Relaxed structures: Al(001) on AlF3(11−20) (rhombohedral trifluoride structure)

The metal film is strained to fit the substrate, and the learned potential PET-MAD placed it. DFT then relaxed the substrate's upper half and the film's two nearest planes, with the rest of the film rigid.

The interface (52 Al and 48 F atoms), relaxed in r2SCAN+rVV10:
100
Lattice="-6.65 4.9942 0 -7.2175 -4.9942 0 0 0 29.8827" pbc="T T F"
F -6.466 -0.872 5.5
F -10.87 0.873 5.5
F -3.936 0.872 5.5
F -6.182 4.122 5.5
F -8.668 0 6.392
F -1.734 0 6.392
Al -6.921 -0.057 6.851
Al -10.415 0.057 6.85
Al -3.481 0.057 6.85
Al -6.637 4.937 6.851
F -12.135 0 7.476
F -5.201 0 7.476
F -7.426 -3.464 7.646
F -10.193 -1.53 7.646
F -3.259 -1.53 7.646
F -7.142 1.531 7.646
F -7.367 -1.031 8.249
F -9.968 1.031 8.248
F -3.035 1.031 8.248
F -7.083 3.963 8.249
F -5.343 -2.497 8.707
F -5.059 2.497 8.707
Al -10.549 -2.469 9.167
Al -7.069 -2.525 9.167
Al -3.616 -2.469 9.167
Al -6.786 2.47 9.167
F -8.809 -2.497 9.636
F -8.526 2.497 9.636
F -6.81 -3.998 10.129
F -10.808 -0.996 10.129
F -3.874 -0.996 10.129
F -6.526 0.996 10.129
F -6.691 -1.528 10.637
F -10.645 1.526 10.636
F -3.712 1.526 10.636
F -6.408 3.467 10.637
F -8.666 0.001 11.103
F -1.732 0.003 11.107
Al -10.404 0.031 11.578
Al -6.93 -0.031 11.577
Al -3.471 0.032 11.579
Al -6.645 4.962 11.579
F -12.133 -0.004 12.031
F -5.201 -0.003 12.03
F -7.513 -3.534 12.505
F -10.098 -1.471 12.484
F -3.166 -1.469 12.486
F -7.235 1.465 12.491
F -7.286 -0.966 13.105
F -10.049 0.966 13.104
F -3.116 0.968 13.104
F -7.001 4.024 13.106
F -5.343 -2.506 13.268
F -5.06 2.488 13.265
Al -7.066 -2.552 13.896
Al -10.555 -2.431 13.887
Al -3.62 -2.433 13.887
Al -6.783 2.432 13.89
F -8.812 -2.501 14.37
F -8.528 2.491 14.37
F -6.586 -3.393 15.234
F -11.022 -1.497 15.166
F -4.084 -1.508 15.173
F -6.312 1.555 15.2
Al -6.29 -3.269 18.213
Al -8.506 -1.604 18.235
Al -4.627 -1.057 18.236
Al -0.732 -0.504 18.225
Al -10.724 0.072 18.232
Al -6.833 0.606 18.234
Al -2.956 1.163 18.227
Al -9.047 2.273 18.239
Al -5.165 2.834 18.246
Al -8.23 -3.551 20.288
Al -4.345 -2.995 20.299
Al -10.445 -1.886 20.293
Al -6.563 -1.331 20.301
Al -2.676 -0.775 20.29
Al -12.662 -0.217 20.298
Al -8.779 0.335 20.296
Al -4.893 0.886 20.3
Al -7.109 2.556 20.297
Al -6.286 -3.272 22.401
Al -8.503 -1.608 22.401
Al -4.619 -1.053 22.401
Al -0.735 -0.498 22.401
Al -10.719 0.057 22.401
Al -6.836 0.612 22.401
Al -2.952 1.167 22.401
Al -9.052 2.277 22.401
Al -5.169 2.831 22.401
Al -8.228 -3.55 24.396
Al -4.344 -2.995 24.396
Al -10.444 -1.885 24.396
Al -6.561 -1.33 24.396
Al -2.677 -0.775 24.396
Al -12.661 -0.221 24.396
Al -8.777 0.334 24.396
Al -4.894 0.889 24.396
Al -7.111 2.554 24.396

The substrate's slab alone (16 Al and 48 F atoms), relaxed in r2SCAN+rVV10:
64
Lattice="-6.65 4.9942 0 -7.2175 -4.9942 0 0 0 29.8827" pbc="T T F"
F -6.466 -0.872 5.501
F -10.87 0.873 5.5
F -3.936 0.872 5.5
F -6.182 4.122 5.501
F -8.668 0 6.392
F -1.734 0 6.392
Al -6.921 -0.057 6.851
Al -10.415 0.057 6.85
Al -3.481 0.057 6.85
Al -6.637 4.937 6.851
F -12.135 0 7.476
F -5.201 0 7.476
F -7.426 -3.464 7.646
F -10.193 -1.53 7.646
F -3.259 -1.53 7.646
F -7.142 1.531 7.646
F -7.367 -1.031 8.249
F -9.968 1.031 8.248
F -3.035 1.031 8.248
F -7.083 3.963 8.249
F -5.343 -2.497 8.707
F -5.059 2.497 8.707
Al -10.549 -2.469 9.167
Al -7.069 -2.525 9.167
Al -3.616 -2.469 9.167
Al -6.786 2.47 9.167
F -8.809 -2.497 9.636
F -8.526 2.497 9.636
F -6.81 -3.998 10.129
F -10.808 -0.996 10.129
F -3.874 -0.996 10.129
F -6.526 0.996 10.129
F -6.692 -1.527 10.636
F -10.645 1.527 10.635
F -3.711 1.527 10.635
F -6.408 3.468 10.635
F -8.668 0 11.104
F -1.733 0.003 11.104
Al -10.405 0.033 11.577
Al -6.93 -0.032 11.577
Al -3.472 0.032 11.575
Al -6.645 4.963 11.577
F -12.134 0 12.027
F -5.201 -0.002 12.027
F -7.51 -3.533 12.5
F -10.107 -1.463 12.494
F -3.171 -1.466 12.487
F -7.231 1.46 12.497
F -7.285 -0.965 13.103
F -10.051 0.968 13.102
F -3.118 0.963 13.1
F -7 4.03 13.101
F -5.061 2.491 13.248
F -5.343 -2.502 13.265
Al -7.065 -2.554 13.894
Al -10.561 -2.441 13.886
Al -3.622 -2.431 13.887
Al -6.778 2.441 13.888
F -8.814 -2.499 14.354
F -8.526 2.498 14.355
F -11.029 -1.606 15.226
F -4.076 -1.568 15.213
F -6.311 1.635 15.245
F -6.605 -3.36 15.251

The substrate's slab alone (16 Al and 48 F atoms), relaxed in r2SCAN+rVV10:
64
Lattice="-6.65 4.9942 0 -7.2175 -4.9942 0 0 0 29.8827" pbc="T T F"
F -6.466 -0.872 5.501
F -10.87 0.873 5.5
F -3.936 0.872 5.5
F -6.182 4.122 5.501
F -8.668 0 6.392
F -1.734 0 6.392
Al -6.921 -0.057 6.851
Al -10.415 0.057 6.85
Al -3.481 0.057 6.85
Al -6.637 4.937 6.851
F -12.135 0 7.476
F -5.201 0 7.476
F -7.426 -3.464 7.646
F -10.193 -1.53 7.646
F -3.259 -1.53 7.646
F -7.142 1.531 7.646
F -7.367 -1.031 8.249
F -9.968 1.031 8.248
F -3.035 1.031 8.248
F -7.083 3.963 8.249
F -5.343 -2.497 8.707
F -5.059 2.497 8.707
Al -10.549 -2.469 9.167
Al -7.069 -2.525 9.167
Al -3.616 -2.469 9.167
Al -6.786 2.47 9.167
F -8.809 -2.497 9.636
F -8.526 2.497 9.636
F -6.81 -3.998 10.129
F -10.808 -0.996 10.129
F -3.874 -0.996 10.129
F -6.526 0.996 10.129
F -6.693 -1.528 10.637
F -10.642 1.528 10.637
F -3.709 1.528 10.637
F -6.409 3.466 10.637
F -8.668 0 11.107
F -1.734 0 11.107
Al -10.405 0.032 11.578
Al -6.93 -0.032 11.578
Al -3.472 0.032 11.578
Al -6.646 4.962 11.578
F -12.134 0 12.027
F -5.201 0 12.027
F -7.51 -3.532 12.497
F -10.109 -1.462 12.498
F -3.175 -1.462 12.498
F -7.227 1.462 12.497
F -7.283 -0.965 13.104
F -10.052 0.965 13.104
F -3.118 0.965 13.104
F -6.999 4.029 13.104
F -5.342 -2.497 13.265
F -5.059 2.497 13.265
Al -7.062 -2.557 13.893
Al -10.556 -2.439 13.894
Al -3.622 -2.439 13.894
Al -6.778 2.438 13.893
F -8.809 -2.497 14.355
F -8.525 2.497 14.355
F -6.605 -3.383 15.238
F -11.014 -1.618 15.241
F -4.08 -1.618 15.241
F -6.322 1.612 15.238

The strained film alone (36 Al atoms), relaxed in r2SCAN+rVV10:
36
Lattice="-6.65 4.9942 0 -7.2175 -4.9942 0 0 0 29.8827" pbc="T T F"
Al -6.202 -3.345 17.328
Al -8.419 -1.68 17.328
Al -4.535 -1.125 17.328
Al -10.636 -0.016 17.328
Al -6.752 0.539 17.328
Al -2.868 1.094 17.328
Al -8.969 2.204 17.328
Al -5.085 2.759 17.328
Al -7.302 4.424 17.328
Al -8.146 -3.623 19.405
Al -10.362 -1.958 19.405
Al -6.479 -1.403 19.405
Al -2.595 -0.848 19.405
Al -12.579 -0.293 19.405
Al -8.696 0.262 19.405
Al -4.812 0.817 19.405
Al -10.912 1.927 19.405
Al -7.029 2.481 19.405
Al -6.206 -3.342 21.488
Al -8.422 -1.677 21.488
Al -4.539 -1.123 21.488
Al -10.639 -0.013 21.488
Al -6.755 0.542 21.488
Al -2.872 1.097 21.488
Al -8.972 2.207 21.488
Al -5.088 2.762 21.488
Al -7.305 4.426 21.488
Al -8.147 -3.62 23.483
Al -10.364 -1.955 23.483
Al -6.48 -1.4 23.483
Al -2.597 -0.845 23.483
Al -12.581 -0.29 23.483
Al -8.697 0.265 23.483
Al -4.813 0.82 23.483
Al -10.914 1.929 23.483
Al -7.03 2.484 23.483
